Relaxed surfaces of NaBa5Sn4Sc4Rb (I4mm)

Miller indices refer to the conventional cell with roughly a = 4.9 Å, c = 50.9 Å. A slab's termination, or an adsorbate's site, needn't be the most stable one. Unless it was free, the lattice is the bulk crystal's, which may come from another functional.

A (106) slab (50 Ba, 10 Na, 10 Rb, 40 Sc and 40 Sn atoms, net moment 0.7 μB), relaxed in r2SCAN+rVV10 with the first 51 atoms held:
150
Lattice="4.8569 0 0 0 59.0762 0 0 0 40.5224" pbc="T T F"
Sc 0 3.561 16.916
Sc 0 33.099 16.916
Sn 0 18.454 16.986
Ba 2.428 53.373 17.246
Ba 2.428 43.614 17.295
Ba 0 29.25 17.525
Sn 2.428 5.095 17.785
Sc 2.428 19.971 17.846
Rb 0 39.591 17.805
Sc 2.428 49.509 17.846
Sn 0 0.867 18.18
Na 2.428 25.951 18.445
Ba 2.428 35.693 18.387
Ba 2.428 16.222 18.512
Sn 0 51.006 18.695
Sc 2.428 2.363 19.028
Sc 2.428 31.901 19.028
Sn 2.428 46.795 19.099
Ba 0 12.878 19.408
Ba 0 22.637 19.358
Ba 2.428 57.59 19.637
Rb 2.428 8.855 19.918
Sn 0 33.435 19.898
Sc 0 18.773 19.958
Sc 0 48.311 19.958
Sn 2.428 29.207 20.292
Ba 0 4.957 20.499
Ba 0 44.562 20.625
Na 0 54.291 20.558
Sn 2.428 20.27 20.808
Sc 0 1.165 21.141
Sc 0 30.703 21.141
Sn 0 16.059 21.211
Ba 2.428 41.218 21.52
Ba 2.428 50.978 21.471
Ba 0 26.854 21.749
Sn 2.428 2.699 22.01
Rb 0 37.195 22.03
Sc 2.428 17.575 22.071
Sc 2.428 47.113 22.071
Sn 0 57.548 22.405
Ba 2.428 33.297 22.612
Ba 2.428 13.826 22.737
Na 2.428 23.555 22.67
Sn 0 48.611 22.92
Sc 2.428 29.506 23.253
Sn 2.428 44.399 23.324
Sc 2.428 59.044 23.253
Ba 0 10.482 23.632
Ba 0 20.242 23.583
Ba 2.428 55.194 23.862
Ba 0 52.895 7.917
Ba 2.428 49.147 8.61
Rb 0 44.834 9.028
Sc 2.428 54.994 9.751
Sn 0 5.841 9.996
Ba 2.428 21.926 10.029
Sn 2.428 52.1 10.563
Sn 0 56.178 10.626
Sc 2.428 7.066 10.681
Ba 0 18.216 10.778
Ba 2.428 3.419 11.128
Rb 2.428 13.895 11.094
Sc 0 53.437 11.621
Sc 0 24.052 11.8
Ba 0 9.539 11.925
Ba 0 49.689 12.019
Sn 2.428 34.193 12.052
Na 0 58.991 12.116
Sn 2.428 25.247 12.64
Sn 0 21.182 12.697
Sc 0 35.432 12.737
Ba 2.428 46.36 12.826
Sc 0 5.916 12.897
Ba 0 31.774 13.237
Rb 0 42.221 13.276
Ba 2.428 55.919 13.347
Sc 2.428 52.041 13.592
Sn 2.428 7.525 13.656
Sc 2.428 22.539 13.725
Sn 0 3.116 13.919
Ba 2.428 37.924 14.012
Na 2.428 28.122 14.057
Ba 2.428 18.78 14.186
Sn 0 53.443 14.566
Sc 2.428 4.694 14.823
Sn 2.428 49.311 14.83
Sc 2.428 34.298 14.941
Ba 0 15.424 14.968
Ba 0 25.094 15.357
Ba 2.428 0.867 15.461
Rb 2.428 11.312 15.542
Sc 0 21.198 15.735
Sn 0 35.898 15.716
Sc 0 50.741 15.741
Sn 2.428 31.545 16.046
Ba 0 46.996 16.348
Ba 0 7.388 16.351
Na 0 56.718 16.511
Sn 2.428 22.666 16.664
Sn 0 31.01 24.135
Sc 0 16.366 24.197
Sc 0 45.936 24.204
Sn 2.428 26.8 24.466
Rb 2.428 6.602 24.591
Ba 0 2.546 24.746
Ba 0 42.141 24.829
Na 0 51.96 24.812
Sn 2.428 17.891 25.023
Sn 0 13.628 25.379
Sc 0 28.271 25.38
Sc 0 57.859 25.355
Ba 2.428 48.647 25.665
Ba 0 24.395 25.843
Sc 2.428 44.795 26.247
Sn 2.428 0.302 26.265
Sc 2.428 15.199 26.287
Ba 2.428 38.954 26.342
Rb 0 34.778 26.443
Sn 0 55.093 26.58
Ba 2.428 11.381 26.945
Na 2.428 21.221 26.902
Ba 2.428 30.835 26.885
Sn 0 46.269 27.199
Sc 2.428 56.591 27.342
Sc 2.428 27.078 27.418
Sn 2.428 42.152 27.571
Ba 0 17.939 27.76
Ba 2.428 52.869 28.113
Sc 0 14.096 28.308
Sc 0 43.461 28.253
Sn 0 28.632 28.353
Rb 2.428 3.918 28.582
Sn 2.428 24.303 28.603
Ba 0 8.23 28.705
Na 0 49.304 28.863
Ba 0 58.963 29.077
Sn 2.428 15.573 29.279
Sc 0 25.828 29.358
Sc 0 55.321 29.569
Sn 0 11.477 29.691
Ba 2.428 45.814 29.773
Ba 0 22.127 30.192
Sn 2.428 56.583 30.235
Sc 2.428 12.783 30.34
Na 2.428 18.593 30.954
Ba 2.428 28.26 31.096
Sc 2.428 24.61 31.586
Ba 0 15.124 31.85
Sn 0 25.873 32.254

A (113) slab (40 Ba, 8 Na, 8 Rb, 32 Sc and 32 Sn atoms, net moment 1 μB), relaxed in r2SCAN+rVV10 with the first 42 atoms held:
120
Lattice="6.8687 0 0 3.4343 52.4113 0 0 0 29.1639" pbc="T T F"
Sn 6.869 42.619 12.32
Ba 6.869 26.218 12.534
Rb 6.869 9.306 12.646
Sc 1.717 18.122 12.663
Sc 5.151 18.122 12.663
Sn 3.434 27.521 12.796
Sn 3.434 46.016 13.001
Sc 1.717 3.001 13.134
Sc 5.151 3.001 13.134
Ba 3.434 12.491 13.285
Ba 6.869 47.334 13.265
Sn 6.869 30.936 13.48
Ba 3.434 32.131 13.72
Na 3.434 49.718 13.743
Ba 6.869 14.91 13.77
Sn 3.434 16.075 14.004
Ba 6.869 52.086 14.218
Rb 6.869 35.174 14.33
Sc 5.151 43.99 14.346
Sc 8.586 43.99 14.346
Sn 6.869 0.977 14.479
Sn 6.869 19.473 14.685
Sc 5.151 28.869 14.817
Sc 8.586 28.869 14.817
Ba 3.434 20.79 14.949
Ba 3.434 38.359 14.968
Sn 3.434 4.392 15.164
Ba 6.869 5.588 15.403
Na 6.869 23.175 15.427
Ba 6.869 40.778 15.453
Sn 3.434 41.944 15.687
Ba 3.434 25.543 15.902
Rb 3.434 8.631 16.014
Sc 1.717 17.447 16.03
Sc 5.151 17.447 16.03
Sn 6.869 26.846 16.163
Sn 6.869 45.341 16.368
Sc 1.717 2.326 16.501
Sc 5.151 2.326 16.501
Ba 3.434 46.658 16.633
Ba 6.869 11.815 16.652
Sn 3.434 30.26 16.848
Ba 3.439 40.482 7.885
Ba 6.874 43.692 7.992
Ba 3.435 21.952 8.214
Sn 6.869 21.01 8.259
Sc 5.146 30.131 8.392
Sc 8.595 30.128 8.392
Ba 6.867 6.674 8.573
Sn 3.432 5.78 8.68
Na 6.866 24.327 8.738
Rb 3.434 9.771 8.785
Sn 3.439 43.632 8.936
Ba 3.433 26.815 9.3
Sc 1.652 18.944 9.448
Sc 5.217 18.945 9.448
Sn 6.869 27.97 9.392
Ba 3.44 47.46 9.518
Sn 6.877 46.723 9.775
Sc 1.763 3.731 9.91
Sc 5.101 3.736 9.914
Ba 6.868 13.177 9.96
Sn 3.437 31.772 10.138
Na 6.783 50.034 10.337
Ba 3.435 15.623 10.37
Ba 6.866 32.838 10.447
Rb 3.441 35.95 10.429
Sn 6.869 16.702 10.566
Ba 6.866 0.31 10.966
Sc 5.176 44.697 11.041
Sc 8.572 44.691 11.044
Sn 3.429 1.56 11.096
Ba 6.902 39.263 11.122
Sn 3.434 20.239 11.405
Sc 5.152 29.554 11.406
Sc 8.585 29.556 11.408
Ba 6.867 21.549 11.736
Sn 6.869 5.152 11.854
Ba 3.441 41.497 12.018
Ba 3.434 6.37 12.113
Na 3.441 23.792 12.071
Ba 3.435 14.178 17.059
Na 6.874 49.121 17.113
Ba 6.87 31.406 17.189
Sn 6.869 15.336 17.358
Ba 3.432 51.343 17.459
Sn 3.434 0.235 17.782
Sc 5.161 43.306 17.784
Sc 8.577 43.308 17.783
Sn 3.43 18.89 18.067
Sc 5.144 28.195 18.123
Sc 8.601 28.192 18.122
Ba 6.866 20.164 18.199
Rb 3.437 34.156 18.207
Ba 6.872 37.562 18.33
Sn 6.868 3.787 18.563
Ba 3.434 4.893 18.711
Ba 3.432 40.069 18.822
Na 3.351 22.873 18.855
Sn 6.867 41.081 19.078
Sc 5.116 16.749 19.278
Sc 1.749 16.756 19.281
Sn 3.441 26.141 19.384
Sc 1.645 1.561 19.716
Sc 5.224 1.561 19.716
Ba 6.874 25.456 19.698
Sn 3.433 44.926 19.765
Ba 6.868 46.095 19.846
Rb 6.869 7.68 19.954
Ba 3.435 11.246 20.09
Sn 6.874 29.314 20.19
Na 3.431 48.585 20.442
Sn 3.432 14.711 20.575
Ba 6.868 13.846 20.79
Sc 5.168 42.791 20.797
Sc 8.568 42.789 20.794
Sn 3.435 51.913 20.937
Ba 6.869 50.964 20.983
Ba 3.439 29.141 21.141
Rb 6.876 32.745 21.533

A (113) slab (40 Ba, 8 Na, 8 Rb, 32 Sc and 32 Sn atoms, net moment 1.3 μB), relaxed in r2SCAN+rVV10 with the first 45 atoms held:
120
Lattice="6.8687 0 0 3.4343 52.4113 0 0 0 29.3497" pbc="T T F"
Ba 6.869 27.568 12.251
Rb 6.869 10.656 12.362
Sc 1.717 19.472 12.379
Sc 5.151 19.472 12.379
Sn 3.434 28.871 12.512
Sn 3.434 47.366 12.717
Sc 1.717 4.352 12.85
Sc 5.151 4.352 12.85
Ba 3.434 13.841 13.001
Ba 6.869 48.684 12.981
Sn 6.869 32.286 13.196
Ba 3.434 33.481 13.436
Ba 6.869 16.26 13.486
Na 3.434 51.068 13.459
Sn 3.434 17.426 13.72
Ba 3.434 1.025 13.934
Rb 6.869 36.524 14.046
Sc 5.151 45.34 14.062
Sc 8.586 45.34 14.062
Sn 6.869 2.328 14.195
Sn 6.869 20.823 14.401
Sc 5.151 30.22 14.533
Sc 8.586 30.22 14.533
Ba 3.434 22.141 14.665
Ba 3.434 39.709 14.685
Sn 3.434 5.743 14.88
Ba 6.869 6.938 15.12
Na 6.869 24.525 15.143
Ba 6.869 42.128 15.17
Sn 3.434 43.294 15.403
Ba 3.434 26.893 15.618
Rb 3.434 9.981 15.73
Sc 1.717 18.797 15.746
Sc 5.151 18.797 15.746
Sn 6.869 28.196 15.879
Sn 6.869 46.691 16.084
Sc 1.717 3.676 16.217
Sc 5.151 3.676 16.217
Ba 3.434 48.009 16.349
Ba 6.869 13.166 16.368
Sn 3.434 31.611 16.564
Ba 6.869 32.806 16.803
Na 6.869 50.393 16.827
Ba 3.434 15.585 16.853
Sn 6.869 16.751 17.087
Ba 3.422 41.79 7.632
Ba 6.864 44.989 7.744
Ba 6.87 8.028 8.29
Sn 3.436 7.129 8.396
Rb 3.435 11.105 8.477
Ba 3.435 29.441 8.534
Na 6.87 26.606 8.598
Sn 3.43 44.955 8.666
Ba 6.87 33.266 9.227
Ba 3.429 48.789 9.218
Sc 1.696 20.17 9.33
Sc 5.172 20.17 9.33
Sn 6.87 29.664 9.255
Sn 6.86 48.058 9.488
Sc 1.766 5.086 9.629
Sc 5.107 5.081 9.625
Ba 6.869 14.458 9.649
Sn 3.436 32.862 9.906
Na 6.955 51.376 10.043
Ba 3.434 16.889 10.115
Rb 3.422 36.799 10.104
Sn 6.869 17.961 10.293
Ba 6.872 1.66 10.679
Sn 3.44 2.91 10.812
Ba 6.814 40.6 10.83
Sc 5.166 46.035 10.768
Sc 8.562 46.041 10.766
Sn 3.434 21.675 11.122
Na 3.434 25.265 11.341
Sc 5.14 30.907 11.276
Sc 8.599 30.909 11.276
Ba 6.869 22.88 11.442
Sn 6.868 6.499 11.572
Ba 3.427 42.848 11.738
Ba 3.435 7.72 11.83
Sn 6.866 43.953 12.027
Ba 6.872 0.275 17.173
Sn 3.435 1.586 17.498
Sc 5.157 44.664 17.5
Sc 8.58 44.662 17.501
Rb 3.435 35.899 17.623
Sn 3.434 20.208 17.8
Sc 5.154 29.523 17.949
Sc 8.583 29.523 17.949
Ba 6.866 38.986 18.026
Ba 6.869 21.396 18.112
Sn 6.869 5.113 18.281
Ba 3.435 6.232 18.43
Na 3.434 23.809 18.435
Ba 3.436 41.424 18.538
Ba 6.868 26.195 18.843
Sn 6.869 42.452 18.799
Sc 1.732 18.106 19.023
Sc 5.137 18.106 19.023
Sn 3.434 27.309 19.199
Sc 1.651 2.9 19.445
Sc 5.219 2.9 19.445
Sn 3.435 46.285 19.482
Rb 6.869 9.018 19.635
Ba 6.869 47.443 19.57
Ba 3.434 12.739 19.877
Sn 6.869 31.101 19.974
Ba 3.434 32.13 20.069
Na 3.436 49.923 20.152
Sn 3.434 16.118 20.42
Sc 5.166 44.151 20.515
Sc 8.571 44.152 20.518
Sn 6.869 0.838 20.651
Ba 6.869 52.292 20.682
Sc 5.168 28.894 20.95
Sc 8.57 28.895 20.95
Sn 6.869 19.253 21.035
Ba 6.869 15.702 21.112
Rb 6.867 34.852 21.248
Ba 3.434 19.545 21.794

A (111) slab (40 Ba, 8 Na, 8 Rb, 32 Sc and 32 Sn atoms, net moment 1.2 μB), relaxed in r2SCAN+rVV10 with the first 44 atoms held:
120
Lattice="6.8687 0 0 3.4343 51.5032 0 0 0 29.3902" pbc="T T F"
Ba 6.869 28.054 12.264
Sn 3.434 29.38 12.353
Sc 1.717 5.344 12.468
Sc 5.151 5.344 12.468
Sn 6.869 32.855 12.585
Ba 3.434 34.071 12.666
Rb 6.869 37.168 12.873
Ba 3.434 40.409 13.09
Ba 6.869 42.871 13.255
Sn 3.434 44.057 13.334
Sc 1.717 20.044 13.45
Sc 5.151 20.044 13.45
Sn 6.869 47.514 13.565
Ba 3.434 48.855 13.654
Na 6.869 51.281 13.817
Ba 6.869 2.188 13.978
Sn 3.434 3.514 14.066
Sc 5.151 30.981 14.181
Sc 8.586 30.981 14.181
Sn 6.869 6.989 14.299
Ba 3.434 8.205 14.38
Rb 6.869 11.302 14.587
Ba 3.434 14.543 14.803
Ba 6.869 17.004 14.968
Sn 3.434 18.191 15.047
Sc 5.151 45.682 15.163
Sc 8.586 45.682 15.163
Sn 6.869 21.648 15.278
Ba 3.434 22.989 15.368
Na 6.869 25.415 15.53
Ba 3.434 27.825 15.691
Sn 6.869 29.151 15.78
Sc 1.717 5.115 15.894
Sc 5.151 5.115 15.894
Sn 3.434 32.626 16.012
Ba 6.869 33.842 16.093
Rb 3.434 36.939 16.3
Ba 6.869 40.18 16.517
Ba 3.434 42.642 16.681
Sn 6.869 43.828 16.761
Sc 1.717 19.815 16.877
Sc 5.151 19.815 16.877
Sn 3.434 47.285 16.992
Ba 6.869 48.626 17.081
Ba 6.871 19.054 7.227
Ba 3.408 15.857 7.43
Sn 3.439 19.102 8.161
Ba 3.44 22.954 8.248
Ba 6.869 33.035 8.286
Ba 3.435 29.027 8.542
Sn 6.875 22.291 8.642
Sc 5.17 46.201 8.613
Sc 8.567 46.201 8.613
Na 6.873 25.943 8.79
Rb 3.435 36.716 8.937
Sn 6.869 29.566 9.072
Sn 3.435 32.898 9.19
Sc 1.729 5.553 9.383
Sc 5.137 5.552 9.383
Ba 6.869 40.578 9.683
Ba 3.434 43.055 9.815
Sn 6.869 44.115 9.835
Sc 1.701 20.406 10.132
Sc 5.178 20.408 10.131
Sn 3.434 47.972 10.175
Na 0 0.01 10.431
Ba 6.869 49.13 10.403
Sn 6.868 3.554 10.648
Rb 3.423 11.597 10.602
Ba 3.434 2.39 10.693
Ba 6.873 15.006 10.726
Sc 5.155 31.208 10.827
Sc 8.583 31.208 10.827
Sn 3.433 7.399 10.909
Ba 6.866 8.488 11.062
Ba 3.441 17.301 11.43
Sn 6.872 18.434 11.59
Na 3.433 25.747 11.675
Sc 5.159 45.915 11.671
Sc 8.579 45.915 11.671
Sn 3.437 21.97 11.913
Ba 6.871 23.303 12.024
Ba 3.434 1.881 17.322
Sn 6.869 3.187 17.435
Sc 5.153 30.756 17.658
Sc 8.584 30.756 17.658
Na 3.434 51.012 17.675
Sn 3.434 6.712 17.751
Ba 6.869 7.875 17.957
Ba 6.871 14.199 18.204
Ba 3.434 16.722 18.365
Rb 3.435 10.784 18.517
Sn 6.868 17.779 18.469
Sc 5.158 45.463 18.531
Sc 8.579 45.463 18.531
Ba 6.869 22.81 18.625
Sn 3.434 21.635 18.676
Na 3.435 25.183 18.913
Ba 6.869 27.577 18.975
Sc 1.73 4.763 19.219
Sc 5.138 4.763 19.219
Sn 3.434 28.721 19.189
Ba 3.434 33.671 19.431
Sn 6.869 32.58 19.457
Sc 1.698 19.665 19.969
Sc 5.17 19.665 19.969
Ba 3.434 40.356 20.141
Sn 3.434 43.763 20.206
Rb 6.869 36.603 20.261
Sn 6.869 47.076 20.282
Na 6.869 50.828 20.562
Sn 3.434 2.844 20.699
Sc 5.163 30.536 20.717
Sc 8.574 30.536 20.717
Ba 3.434 47.702 20.767
Ba 6.869 2.248 21.149
Ba 6.869 43.569 21.082
Sn 6.868 6.099 21.164
Ba 3.434 6.031 22.104
Rb 6.869 9.657 22.097
